Relaxed surfaces of ZrNbC2 (R-3m)

Miller indices refer to the conventional cell with roughly a = 3.2 Å, c = 16.0 Å. A slab's termination, or an adsorbate's site, needn't be the most stable one. Unless it was free, the lattice is the bulk crystal's, which may come from another functional.

A (10-14) slab with H added as an adsorbate (C16HNb8Zr8), relaxed in r2SCAN with the first 16 atoms held:
33
Lattice="6.4804 0 0 0 6.498 0 0 0 21.9543" pbc="T T F"
Zr 1.62 1.648 6.335
Zr 4.86 1.648 6.335
C 0 3.351 6.265
C 3.24 3.351 6.265
C 0 6.466 6.298
C 3.24 6.466 6.298
Nb 1.62 4.911 6.456
Nb 4.86 4.911 6.456
C 1.62 4.933 8.502
C 4.86 4.933 8.502
Nb 0 0.053 8.621
Nb 3.24 0.053 8.621
C 1.62 1.601 8.555
C 4.86 1.601 8.555
Zr 0 3.238 8.618
Zr 3.24 3.238 8.618
Nb 1.62 1.591 10.818
Nb 4.86 1.602 10.815
Zr 1.62 4.908 10.836
Zr 4.86 4.915 10.823
C 0.003 0.042 10.891
C 3.237 0.042 10.891
C 0.001 3.218 10.945
C 3.239 3.218 10.945
Nb 3.281 3.198 12.974
Nb 6.439 3.198 12.974
Zr 3.26 0.025 13.09
Zr 6.461 0.025 13.09
C 1.62 1.67 13.16
C 4.86 1.674 13.17
C 4.86 4.775 13.189
C 1.62 4.799 13.25
H 1.62 5.072 14.343
